Relaxed surfaces of NiPtGa (C2/m)

Miller indices refer to the conventional cell with roughly a = 8.0 Å, b = 3.8 Å, c = 5.2 Å, beta = 102.8°. A slab's termination, or an adsorbate's site, needn't be the most stable one. Unless it was free, the lattice is the bulk crystal's, which may come from another functional.

A (310) slab (8 Ga, 8 Ni and 8 Pt atoms), relaxed in RPBE:
24
Lattice="5.3676 0 0 0.9652 7.0577 0 0 0 21.1576" pbc="T T F"
Ga 2.269 1.644 7.036
Ga 4.955 6.048 7.212
Pt 4.888 1.459 7.326
Ni 0.873 3.858 7.314
Pt 2.319 6.231 7.255
Ni 3.545 3.795 7.433
Ni 2.712 0.014 9.436
Ga 2.305 4.789 9.361
Pt 1.374 2.37 9.451
Pt 4.952 4.685 9.534
Ni 0.979 7.043 9.457
Ga 4.007 2.256 9.594
Ga 1.361 0.885 11.564
Pt 1.381 5.513 11.623
Pt 3.994 0.771 11.706
Ni 2.655 3.126 11.722
Ni 5.354 3.155 11.701
Ga 4.027 5.41 11.797
Ni 2.788 6.404 13.725
Pt 0.479 1.682 13.832
Ni 5.46 6.341 13.843
Pt 4.013 3.967 13.902
Ga 1.378 4.15 13.945
Ga 3.099 1.497 14.122

A (310) slab with H added as an adsorbate (8 Ga, 1 H, 8 Ni and 8 Pt atoms), relaxed in RPBE with the first 12 atoms held:
25
Lattice="5.3676 0 0 0.9652 7.0577 0 0 0 21.1576" pbc="T T F"
Ga 2.269 1.644 5.786
Ga 4.955 6.048 5.962
Pt 2.319 6.231 6.005
Pt 4.888 1.459 6.076
Ni 0.873 3.858 6.064
Ni 3.545 3.795 6.183
Ga 2.305 4.789 8.111
Ni 2.712 0.014 8.186
Pt 1.374 2.37 8.201
Ni 0.979 7.043 8.207
Ga 4.007 2.256 8.344
Pt 4.952 4.685 8.284
Ga 1.357 0.86 10.299
Pt 3.986 0.738 10.445
Ni 5.324 3.144 10.437
Pt 1.381 5.507 10.391
Ni 2.638 3.1 10.502
Ga 4.009 5.383 10.552
Pt 0.483 1.654 12.56
Ni 2.809 6.384 12.55
Pt 4.033 3.958 12.695
Ga 1.369 4.127 12.667
Ni 5.435 6.35 12.655
Ga 3.093 1.526 12.822
H 4.085 5.623 13.502

A (310) slab with H added as an adsorbate (8 Ga, 1 H, 8 Ni and 8 Pt atoms), relaxed in RPBE with the first 12 atoms held:
25
Lattice="5.3676 0 0 0.9652 7.0577 0 0 0 21.1576" pbc="T T F"
Ga 2.269 1.644 5.786
Ga 4.955 6.048 5.962
Pt 2.319 6.231 6.005
Pt 4.888 1.459 6.076
Ni 0.873 3.858 6.064
Ni 3.545 3.795 6.183
Ga 2.305 4.789 8.111
Ni 2.712 0.014 8.186
Pt 1.374 2.37 8.201
Ni 0.979 7.043 8.207
Ga 4.007 2.256 8.344
Pt 4.952 4.685 8.284
Ga 1.344 0.873 10.305
Pt 3.984 0.749 10.448
Pt 1.391 5.509 10.365
Ni 2.646 3.1 10.504
Ni 5.361 3.142 10.458
Ga 4.021 5.399 10.554
Ni 2.835 6.411 12.542
Pt 0.535 1.713 12.611
Pt 4.06 3.993 12.664
Ga 1.421 4.162 12.681
Ni 5.487 6.341 12.651
Ga 3.168 1.536 12.839
H 0.524 0.071 13.399

A (310) slab with CH3 added as an adsorbate (1 C, 8 Ga, 3 H, 8 Ni and 8 Pt atoms), relaxed in RPBE with the first 12 atoms held:
28
Lattice="5.3676 0 0 0.9652 7.0577 0 0 0 21.1576" pbc="T T F"
Ga 2.269 1.644 5.786
Ga 4.955 6.048 5.962
Pt 2.319 6.231 6.005
Pt 4.888 1.459 6.076
Ni 0.873 3.858 6.064
Ni 3.545 3.795 6.183
Ga 2.305 4.789 8.111
Ni 2.712 0.014 8.186
Pt 1.374 2.37 8.201
Ni 0.979 7.043 8.207
Ga 4.007 2.256 8.344
Pt 4.952 4.685 8.284
Ga 1.375 0.881 10.299
Pt 1.391 5.513 10.37
Pt 3.994 0.748 10.454
Ni 2.694 3.138 10.466
Ni 5.333 3.165 10.464
Ga 4.045 5.344 10.607
Ni 2.803 6.41 12.467
Pt 0.503 1.662 12.565
Ga 1.406 4.115 12.593
Ni 5.485 6.349 12.589
Ga 3.117 1.507 12.841
Pt 4.031 3.961 12.856
C 4.046 4.344 14.954
H 4.376 5.366 15.176
H 4.743 3.628 15.408
H 3.042 4.197 15.371
